Relaxed structures from a DFT study of these cases:
- a 2-atom Mo cluster on bare α-MoO3(010)
- a single Mo adatom on bare α-MoO3(010)
- a 3-atom Mo cluster on bare α-MoO3(010)
- a 4-atom Mo cluster on bare α-MoO3(010)
- a 5-atom Mo cluster on bare α-MoO3(010)
- a 6-atom Mo cluster on bare α-MoO3(010)

They can include metastable forms and reference structures, such as a clean host or a free molecule. Learned potentials proposed many of the starting structures, and made any amorphous part.

A slab (Mo24O54, net moment 4 μB), relaxed in r2SCAN+rVV10 with the first 27 atoms held:
78
Lattice="11.0355 0 0 0 11.7096 0 0 0 24.7" pbc="T T F"
O 2.754 3.767 2
O 6.432 3.767 2
O 10.111 3.767 2
O 2.754 7.671 2
O 6.432 7.671 2
O 10.111 7.671 2
O 2.754 11.574 2
O 6.432 11.574 2
O 10.111 11.574 2
Mo 2.754 3.602 3.657
Mo 6.432 3.602 3.657
Mo 10.111 3.602 3.657
Mo 2.754 7.505 3.657
Mo 6.432 7.505 3.657
Mo 10.111 7.505 3.657
Mo 2.754 11.408 3.657
Mo 6.432 11.408 3.657
Mo 10.111 11.408 3.657
O 2.754 1.868 3.876
O 6.432 1.868 3.876
O 10.111 1.868 3.876
O 2.754 5.771 3.876
O 6.432 5.771 3.876
O 10.111 5.771 3.876
O 2.754 9.674 3.876
O 6.432 9.674 3.876
O 10.111 9.674 3.876
O 8.287 3.874 4.152
O 8.258 7.769 4.18
O 8.263 11.665 4.227
O 0.909 3.845 4.323
O 4.606 3.813 4.278
O 0.898 7.766 4.26
O 4.607 7.771 4.337
O 0.903 11.625 4.281
O 4.604 11.605 4.299
O 2.794 3.912 5.913
O 2.705 7.805 5.858
O 6.565 3.778 5.994
O 10.025 7.819 6.046
O 2.749 11.504 5.968
O 10.064 3.752 6.073
O 6.5 7.791 6.123
O 10.114 11.701 6.068
O 4.763 5.79 6.247
O 6.384 11.67 6.159
O 0.704 5.9 6.314
O 1.057 1.888 6.401
O 8.259 1.945 6.404
Mo 4.74 3.73 6.438
O 8.266 9.827 6.447
O 4.422 1.827 6.462
Mo 0.891 3.886 6.532
Mo 2.723 5.837 6.495
O 8.285 5.861 6.486
Mo 4.622 7.838 6.54
Mo 0.906 11.584 6.515
Mo 8.256 0.196 6.64
Mo 0.832 7.863 6.571
O 0.846 9.727 6.564
Mo 4.546 11.526 6.595
Mo 8.328 4.106 6.673
Mo 8.263 8.063 6.692
O 4.589 9.681 6.744
O 8.308 0.08 8.309
O 1.083 0.186 8.286
Mo 1.484 2.178 8.292
O 8.322 3.92 8.339
O 4.254 0.232 8.356
Mo 3.87 2.211 8.36
O 5.37 3.54 8.431
Mo 4.502 5.285 8.41
O 8.282 7.924 8.361
O 4.624 7.293 8.55
O 0.756 7.854 8.462
O 0.526 3.932 8.573
Mo 2.574 7.227 8.596
Mo 2.243 4.881 9.021

A slab (Mo24O54), relaxed in r2SCAN+rVV10 with the first 27 atoms held:
78
Lattice="11.0355 0 0 0 11.7096 0 0 0 24.7" pbc="T T F"
O 2.754 3.767 2
O 6.432 3.767 2
O 10.111 3.767 2
O 2.754 7.671 2
O 6.432 7.671 2
O 10.111 7.671 2
O 2.754 11.574 2
O 6.432 11.574 2
O 10.111 11.574 2
Mo 2.754 3.602 3.657
Mo 6.432 3.602 3.657
Mo 10.111 3.602 3.657
Mo 2.754 7.505 3.657
Mo 6.432 7.505 3.657
Mo 10.111 7.505 3.657
Mo 2.754 11.408 3.657
Mo 6.432 11.408 3.657
Mo 10.111 11.408 3.657
O 2.754 1.868 3.876
O 6.432 1.868 3.876
O 10.111 1.868 3.876
O 2.754 5.771 3.876
O 6.432 5.771 3.876
O 10.111 5.771 3.876
O 2.754 9.674 3.876
O 6.432 9.674 3.876
O 10.111 9.674 3.876
O 8.273 3.874 4.13
O 8.271 7.757 4.216
O 8.274 11.658 4.235
O 4.599 3.846 4.283
O 0.911 3.855 4.284
O 0.923 7.765 4.3
O 4.581 7.766 4.308
O 0.907 11.612 4.293
O 4.602 11.606 4.298
O 2.764 3.791 5.867
O 6.534 3.768 5.98
O 10.013 3.757 5.977
O 2.754 11.523 5.991
O 2.737 7.724 6.103
O 6.448 7.895 6.066
O 10.086 7.915 6.06
O 6.392 11.697 6.139
O 10.161 11.702 6.141
O 0.647 5.883 6.327
O 4.807 5.866 6.287
O 8.27 1.934 6.43
Mo 0.842 3.863 6.443
Mo 4.675 3.858 6.441
Mo 2.724 5.7 6.385
O 8.281 5.892 6.407
O 8.264 9.833 6.42
O 1.091 1.89 6.465
O 4.428 1.889 6.47
Mo 8.278 4.118 6.617
Mo 4.681 7.89 6.643
Mo 8.26 8.046 6.624
Mo 0.95 11.599 6.599
Mo 4.582 11.586 6.599
Mo 8.283 0.175 6.653
Mo 0.803 7.899 6.66
O 0.905 9.744 6.789
O 4.612 9.734 6.785
O 8.28 0.054 8.323
O 8.275 3.978 8.287
O 8.255 7.894 8.291
O 1.167 0.342 8.374
O 4.328 0.338 8.367
Mo 1.499 2.316 8.357
Mo 3.994 2.313 8.355
O 0.193 3.853 8.422
O 5.308 3.852 8.42
O 0.918 7.461 8.434
O 4.527 7.451 8.41
Mo 4.143 5.446 8.477
Mo 1.339 5.459 8.485
Mo 2.746 4.379 9.979

A slab (Mo24O54, net moment 4 μB), relaxed in r2SCAN+rVV10 with the first 27 atoms held:
78
Lattice="11.0355 0 0 0 11.7096 0 0 0 24.7" pbc="T T F"
O 2.754 3.767 2
O 6.432 3.767 2
O 10.111 3.767 2
O 2.754 7.671 2
O 6.432 7.671 2
O 10.111 7.671 2
O 2.754 11.574 2
O 6.432 11.574 2
O 10.111 11.574 2
Mo 2.754 3.602 3.657
Mo 6.432 3.602 3.657
Mo 10.111 3.602 3.657
Mo 2.754 7.505 3.657
Mo 6.432 7.505 3.657
Mo 10.111 7.505 3.657
Mo 2.754 11.408 3.657
Mo 6.432 11.408 3.657
Mo 10.111 11.408 3.657
O 2.754 1.868 3.876
O 6.432 1.868 3.876
O 10.111 1.868 3.876
O 2.754 5.771 3.876
O 6.432 5.771 3.876
O 10.111 5.771 3.876
O 2.754 9.674 3.876
O 6.432 9.674 3.876
O 10.111 9.674 3.876
O 8.284 3.853 4.188
O 4.596 7.737 4.247
O 8.279 7.756 4.211
O 4.614 3.843 4.317
O 0.892 3.852 4.324
O 0.903 7.782 4.277
O 0.887 11.646 4.258
O 4.586 11.652 4.269
O 8.289 11.69 4.317
O 6.374 0.077 5.927
O 2.763 3.626 5.86
O 6.468 7.714 6.033
O 2.735 7.943 5.953
O 2.709 11.496 5.971
O 6.549 3.859 6.102
O 10.112 7.818 6.07
O 10.172 0.041 6.213
O 10.035 3.819 6.203
O 1.016 5.862 6.334
O 4.479 5.87 6.273
O 4.742 9.644 6.278
O 8.247 9.813 6.338
Mo 0.894 3.881 6.445
Mo 4.647 3.898 6.438
Mo 4.596 7.835 6.417
Mo 8.207 0.213 6.469
O 8.283 1.953 6.547
O 8.325 5.911 6.527
Mo 0.923 7.944 6.518
Mo 8.275 8.045 6.598
Mo 4.555 11.471 6.602
O 1.128 1.921 6.669
O 0.852 9.75 6.708
Mo 0.939 11.665 6.705
O 4.508 1.883 6.796
Mo 8.27 4.156 6.756
Mo 2.746 2.859 7.706
Mo 1.626 5.533 8.188
Mo 3.945 5.575 8.172
O 4.43 7.559 8.2
O 7.643 11.652 8.243
O 1.072 7.495 8.275
O 8.215 7.992 8.277
O 8.158 3.992 8.43
O 4.171 10.479 8.459
O 1.19 0.026 8.553
O 1.149 3.692 8.651
O 4.465 3.725 8.706
Mo 4.99 1.633 8.809
Mo 3.103 0.244 8.943
Mo 5.921 11.265 8.938

A slab (Mo24O54), relaxed in r2SCAN+rVV10 with the first 27 atoms held:
78
Lattice="11.0355 0 0 0 11.7096 0 0 0 24.7" pbc="T T F"
O 2.754 3.767 2
O 6.432 3.767 2
O 10.111 3.767 2
O 2.754 7.671 2
O 6.432 7.671 2
O 10.111 7.671 2
O 2.754 11.574 2
O 6.432 11.574 2
O 10.111 11.574 2
Mo 2.754 3.602 3.657
Mo 6.432 3.602 3.657
Mo 10.111 3.602 3.657
Mo 2.754 7.505 3.657
Mo 6.432 7.505 3.657
Mo 10.111 7.505 3.657
Mo 2.754 11.408 3.657
Mo 6.432 11.408 3.657
Mo 10.111 11.408 3.657
O 2.754 1.868 3.876
O 6.432 1.868 3.876
O 10.111 1.868 3.876
O 2.754 5.771 3.876
O 6.432 5.771 3.876
O 10.111 5.771 3.876
O 2.754 9.674 3.876
O 6.432 9.674 3.876
O 10.111 9.674 3.876
O 8.279 3.866 4.213
O 8.268 7.767 4.22
O 8.272 11.675 4.198
O 0.888 3.811 4.325
O 4.619 3.851 4.287
O 0.9 7.758 4.268
O 4.604 7.764 4.282
O 0.891 11.613 4.296
O 4.608 11.607 4.329
O 2.775 3.924 5.777
O 2.733 7.873 5.934
O 2.714 11.615 5.882
O 6.49 3.937 6.079
O 10.113 7.745 6.079
O 6.434 7.805 6.086
O 6.507 11.569 6.07
O 10.064 11.63 6.132
O 10.075 3.888 6.219
O 4.848 1.889 6.296
O 4.485 5.883 6.346
O 8.225 1.96 6.445
Mo 4.607 3.933 6.447
O 1.064 5.835 6.424
O 0.787 1.821 6.452
Mo 2.766 1.902 6.49
O 8.269 5.91 6.461
Mo 0.917 7.852 6.524
Mo 4.569 7.856 6.502
O 8.316 9.787 6.456
Mo 0.977 3.822 6.566
Mo 8.268 8.02 6.634
O 0.847 9.668 6.612
O 4.579 9.655 6.599
Mo 0.829 11.538 6.61
Mo 4.644 11.504 6.56
Mo 8.247 0.204 6.683
Mo 8.29 4.157 6.689
Mo 4.052 5.589 8.249
Mo 5.098 1.593 8.285
Mo 1.6 5.538 8.269
O 1.123 7.518 8.302
O 4.402 7.55 8.296
O 8.253 7.873 8.302
O 8.122 0.115 8.362
O 8.179 3.98 8.36
O 1.2 11.568 8.43
Mo 2.902 3.113 8.544
Mo 3.085 0.344 8.613
O 4.863 3.729 8.601
O 4.992 11.367 8.622
O 0.988 3.691 8.731

A slab (Mo24O54, net moment 2 μB), relaxed in r2SCAN+rVV10 with the first 27 atoms held:
78
Lattice="11.0355 0 0 0 11.7096 0 0 0 24.7" pbc="T T F"
O 2.754 3.767 2
O 6.432 3.767 2
O 10.111 3.767 2
O 2.754 7.671 2
O 6.432 7.671 2
O 10.111 7.671 2
O 2.754 11.574 2
O 6.432 11.574 2
O 10.111 11.574 2
Mo 2.754 3.602 3.657
Mo 6.432 3.602 3.657
Mo 10.111 3.602 3.657
Mo 2.754 7.505 3.657
Mo 6.432 7.505 3.657
Mo 10.111 7.505 3.657
Mo 2.754 11.408 3.657
Mo 6.432 11.408 3.657
Mo 10.111 11.408 3.657
O 2.754 1.868 3.876
O 6.432 1.868 3.876
O 10.111 1.868 3.876
O 2.754 5.771 3.876
O 6.432 5.771 3.876
O 10.111 5.771 3.876
O 2.754 9.674 3.876
O 6.432 9.674 3.876
O 10.111 9.674 3.876
O 8.285 3.875 4.153
O 8.258 7.772 4.176
O 8.264 11.667 4.227
O 0.909 3.842 4.322
O 4.607 3.818 4.28
O 0.9 7.762 4.251
O 4.606 7.775 4.337
O 0.904 11.625 4.28
O 4.604 11.606 4.299
O 2.792 3.916 5.918
O 2.699 7.804 5.863
O 6.564 3.784 5.997
O 10.034 7.814 6.037
O 2.744 11.502 5.97
O 10.116 0.001 6.066
O 10.06 3.748 6.07
O 6.508 7.797 6.112
O 6.391 11.671 6.152
O 4.755 5.799 6.263
O 0.703 5.899 6.314
O 1.06 1.884 6.399
O 8.261 1.947 6.405
Mo 4.735 3.732 6.441
O 8.28 9.823 6.437
O 4.43 1.828 6.458
Mo 0.885 3.884 6.533
Mo 2.716 5.841 6.504
O 8.29 5.869 6.475
Mo 4.628 7.85 6.53
Mo 0.902 11.587 6.516
Mo 8.248 0.201 6.635
Mo 0.832 7.865 6.585
O 0.828 9.729 6.566
Mo 4.542 11.533 6.588
Mo 8.325 4.115 6.666
Mo 8.269 8.062 6.686
O 4.589 9.683 6.73
O 8.294 0.086 8.304
O 1.096 0.177 8.284
Mo 1.496 2.175 8.292
O 8.314 3.932 8.332
O 4.254 0.226 8.352
Mo 3.873 2.202 8.359
O 5.364 3.539 8.444
Mo 4.513 5.289 8.413
O 8.285 7.918 8.355
O 4.633 7.298 8.545
O 0.76 7.856 8.463
O 0.544 3.932 8.581
Mo 2.59 7.224 8.61
Mo 2.251 4.895 9.033

A slab (Mo24O54, net moment 0.8 μB), relaxed in PBEsol with the first 27 atoms held:
78
Lattice="11.0355 0 0 0 11.7096 0 0 0 24.7" pbc="T T F"
O 2.754 3.767 2
O 6.432 3.767 2
O 10.111 3.767 2
O 2.754 7.671 2
O 6.432 7.671 2
O 10.111 7.671 2
O 2.754 11.574 2
O 6.432 11.574 2
O 10.111 11.574 2
Mo 2.754 3.602 3.657
Mo 6.432 3.602 3.657
Mo 10.111 3.602 3.657
Mo 2.754 7.505 3.657
Mo 6.432 7.505 3.657
Mo 10.111 7.505 3.657
Mo 2.754 11.408 3.657
Mo 6.432 11.408 3.657
Mo 10.111 11.408 3.657
O 2.754 1.868 3.876
O 6.432 1.868 3.876
O 10.111 1.868 3.876
O 2.754 5.771 3.876
O 6.432 5.771 3.876
O 10.111 5.771 3.876
O 2.754 9.674 3.876
O 6.432 9.674 3.876
O 10.111 9.674 3.876
O 4.597 11.595 4.126
O 8.277 3.828 4.206
O 8.276 7.729 4.223
O 0.888 3.826 4.333
O 4.605 3.833 4.322
O 4.596 7.743 4.279
O 0.908 7.768 4.289
O 0.854 11.631 4.407
O 8.332 11.678 4.367
O 6.379 0.015 5.929
O 2.746 3.679 5.857
O 2.824 11.539 5.949
O 2.756 7.908 5.959
O 6.487 3.817 6.142
O 6.428 7.761 6.062
O 10.123 7.801 6.082
O 10.02 3.798 6.212
O 1.008 5.844 6.325
O 4.485 5.829 6.309
O 8.286 9.791 6.34
Mo 0.86 3.855 6.441
Mo 4.608 3.869 6.427
Mo 8.265 0.109 6.487
O 8.271 5.865 6.528
Mo 4.592 7.828 6.484
Mo 0.927 7.888 6.481
O 10.17 0.035 6.606
O 8.236 1.885 6.561
Mo 8.273 7.973 6.597
O 4.685 9.633 6.641
O 0.889 9.722 6.613
Mo 4.63 11.5 6.615
Mo 0.982 11.61 6.552
O 1.168 1.888 6.683
O 4.374 1.89 6.671
Mo 8.245 4.087 6.755
Mo 2.697 2.858 7.698
Mo 1.599 5.511 8.17
Mo 3.95 5.503 8.189
O 1.058 7.435 8.27
O 4.441 7.418 8.28
O 8.236 7.941 8.275
O 7.738 11.521 8.293
O 8.173 3.943 8.431
O 1.641 11.687 8.377
Mo 4.906 1.47 8.615
O 1.094 3.679 8.611
O 4.438 3.624 8.651
Mo 6.063 11.225 9.069
Mo 3.357 11.519 9.076
O 4.571 10.248 9.727

A slab (Mo24O54, net moment 1.9 μB), relaxed in rev-vdW-DF2 with the first 27 atoms held:
78
Lattice="11.0355 0 0 0 11.7096 0 0 0 24.7" pbc="T T F"
O 2.754 3.767 2
O 6.432 3.767 2
O 10.111 3.767 2
O 2.754 7.671 2
O 6.432 7.671 2
O 10.111 7.671 2
O 2.754 11.574 2
O 6.432 11.574 2
O 10.111 11.574 2
Mo 2.754 3.602 3.657
Mo 6.432 3.602 3.657
Mo 10.111 3.602 3.657
Mo 2.754 7.505 3.657
Mo 6.432 7.505 3.657
Mo 10.111 7.505 3.657
Mo 2.754 11.408 3.657
Mo 6.432 11.408 3.657
Mo 10.111 11.408 3.657
O 2.754 1.868 3.876
O 6.432 1.868 3.876
O 10.111 1.868 3.876
O 2.754 5.771 3.876
O 6.432 5.771 3.876
O 10.111 5.771 3.876
O 2.754 9.674 3.876
O 6.432 9.674 3.876
O 10.111 9.674 3.876
O 4.594 11.603 4.149
O 8.279 3.808 4.214
O 4.603 3.837 4.35
O 4.595 7.748 4.301
O 8.28 7.708 4.274
O 0.907 7.774 4.322
O 0.883 3.841 4.363
O 0.857 11.636 4.435
O 8.335 11.644 4.392
O 2.744 3.597 5.891
O 6.392 0.005 5.979
O 2.764 7.949 6.015
O 2.834 11.504 6.017
O 6.422 7.643 6.101
O 6.467 3.838 6.219
O 10.125 7.687 6.151
O 10.024 3.825 6.337
O 1.093 5.849 6.366
O 4.396 5.821 6.353
O 8.286 9.69 6.394
Mo 0.852 3.876 6.478
Mo 4.599 3.87 6.47
Mo 4.595 7.831 6.539
Mo 0.928 7.909 6.532
O 8.228 1.842 6.633
O 8.269 5.716 6.644
O 0.847 9.733 6.646
Mo 8.261 11.466 6.553
Mo 0.976 11.643 6.574
O 1.118 1.893 6.692
O 4.393 1.88 6.734
Mo 8.27 7.538 6.669
O 4.747 9.626 6.697
Mo 4.642 11.508 6.686
O 10.133 11.699 6.666
Mo 8.226 3.644 6.915
Mo 2.684 2.847 7.751
Mo 1.597 5.516 8.246
Mo 3.948 5.502 8.267
O 4.481 7.421 8.345
O 1.061 7.465 8.327
O 8.213 7.836 8.33
O 1.661 0.013 8.424
O 7.771 11.469 8.389
O 8.108 3.734 8.601
Mo 4.928 1.437 8.703
O 4.426 3.606 8.724
O 1.079 3.671 8.677
Mo 6.087 11.192 9.191
Mo 3.355 11.489 9.172
O 4.575 10.194 9.795

A slab (Mo24O54, net moment 0.1 μB), relaxed in PBEsol with the first 27 atoms held:
78
Lattice="11.0355 0 0 0 11.7096 0 0 0 24.7" pbc="T T F"
O 2.754 3.767 2
O 6.432 3.767 2
O 10.111 3.767 2
O 2.754 7.671 2
O 6.432 7.671 2
O 10.111 7.671 2
O 2.754 11.574 2
O 6.432 11.574 2
O 10.111 11.574 2
Mo 2.754 3.602 3.657
Mo 6.432 3.602 3.657
Mo 10.111 3.602 3.657
Mo 2.754 7.505 3.657
Mo 6.432 7.505 3.657
Mo 10.111 7.505 3.657
Mo 2.754 11.408 3.657
Mo 6.432 11.408 3.657
Mo 10.111 11.408 3.657
O 2.754 1.868 3.876
O 6.432 1.868 3.876
O 10.111 1.868 3.876
O 2.754 5.771 3.876
O 6.432 5.771 3.876
O 10.111 5.771 3.876
O 2.754 9.674 3.876
O 6.432 9.674 3.876
O 10.111 9.674 3.876
O 8.275 3.852 4.199
O 8.267 7.755 4.214
O 8.273 11.665 4.188
O 0.895 3.808 4.32
O 4.612 3.849 4.291
O 0.903 7.758 4.269
O 4.601 7.761 4.282
O 0.9 11.61 4.3
O 4.608 11.593 4.328
O 2.769 3.914 5.775
O 2.732 7.87 5.923
O 2.726 11.614 5.859
O 6.485 3.921 6.087
O 6.423 7.807 6.095
O 10.12 7.759 6.074
O 6.499 11.572 6.089
O 10.083 11.617 6.126
O 10.07 3.888 6.188
O 4.81 1.88 6.25
O 4.484 5.868 6.347
O 0.761 1.824 6.439
Mo 2.731 1.897 6.426
Mo 4.607 3.918 6.437
O 1.05 5.835 6.399
O 8.305 9.78 6.448
O 8.237 1.937 6.499
Mo 0.953 3.825 6.536
O 8.268 5.894 6.468
Mo 4.563 7.846 6.494
Mo 0.914 7.854 6.515
Mo 4.643 11.496 6.536
Mo 8.263 7.99 6.626
O 0.864 9.683 6.625
O 4.574 9.654 6.608
Mo 0.844 11.553 6.612
Mo 8.262 0.152 6.699
Mo 8.287 4.125 6.693
Mo 5.031 1.66 8.23
Mo 1.582 5.555 8.238
Mo 4.033 5.605 8.235
O 1.111 7.512 8.3
O 4.387 7.54 8.306
O 8.257 7.858 8.298
O 8.187 0.034 8.378
O 8.201 3.975 8.369
O 1.157 11.611 8.444
Mo 2.864 3.15 8.509
Mo 3.03 0.374 8.564
O 4.814 3.756 8.623
O 4.943 11.446 8.61
O 0.959 3.708 8.688

A slab (Mo24O54), relaxed in rev-vdW-DF2 with the first 27 atoms held:
78
Lattice="11.0355 0 0 0 11.7096 0 0 0 24.7" pbc="T T F"
O 2.754 3.767 2
O 6.432 3.767 2
O 10.111 3.767 2
O 2.754 7.671 2
O 6.432 7.671 2
O 10.111 7.671 2
O 2.754 11.574 2
O 6.432 11.574 2
O 10.111 11.574 2
Mo 2.754 3.602 3.657
Mo 6.432 3.602 3.657
Mo 10.111 3.602 3.657
Mo 2.754 7.505 3.657
Mo 6.432 7.505 3.657
Mo 10.111 7.505 3.657
Mo 2.754 11.408 3.657
Mo 6.432 11.408 3.657
Mo 10.111 11.408 3.657
O 2.754 1.868 3.876
O 6.432 1.868 3.876
O 10.111 1.868 3.876
O 2.754 5.771 3.876
O 6.432 5.771 3.876
O 10.111 5.771 3.876
O 2.754 9.674 3.876
O 6.432 9.674 3.876
O 10.111 9.674 3.876
O 8.278 3.859 4.213
O 8.267 7.763 4.228
O 8.273 11.673 4.199
O 0.893 3.814 4.341
O 4.615 3.853 4.311
O 0.902 7.762 4.283
O 4.602 7.765 4.298
O 0.898 11.619 4.309
O 4.608 11.607 4.349
O 2.772 3.911 5.803
O 2.72 11.611 5.898
O 2.732 7.866 5.954
O 6.49 3.928 6.123
O 10.114 7.743 6.113
O 6.428 7.797 6.132
O 6.509 11.562 6.109
O 10.07 3.89 6.248
O 10.076 11.618 6.162
O 4.831 1.88 6.323
O 4.483 5.869 6.386
O 0.757 1.819 6.491
Mo 2.742 1.894 6.517
O 8.233 1.944 6.532
Mo 4.609 3.92 6.483
O 1.055 5.833 6.452
O 8.269 5.894 6.53
Mo 4.563 7.841 6.535
O 8.312 9.78 6.501
Mo 0.958 3.822 6.589
Mo 0.911 7.845 6.558
O 4.574 9.648 6.63
Mo 4.648 11.494 6.58
Mo 8.262 7.986 6.696
O 0.853 9.677 6.655
Mo 0.838 11.548 6.666
Mo 8.258 0.156 6.756
Mo 8.285 4.12 6.766
Mo 5.08 1.602 8.321
Mo 1.585 5.548 8.312
Mo 4.045 5.593 8.3
O 8.154 0.06 8.445
O 1.118 7.524 8.354
O 4.39 7.548 8.355
O 8.252 7.867 8.378
O 8.19 3.969 8.451
O 1.167 11.577 8.5
Mo 2.874 3.117 8.586
Mo 3.065 0.322 8.653
O 4.84 3.727 8.664
O 4.989 11.375 8.663
O 0.955 3.691 8.756
